Relaxed crystal structures

Co4Ni (I4/m), relaxed in r2SCAN:
{"group": "I4/m", "cell": {"a": 5.51, "c": 3.525}, "sites": [["Co", "8h", 0.2011, 0.4001, 0], ["Ni", "2a", 0, 0, 0]]}
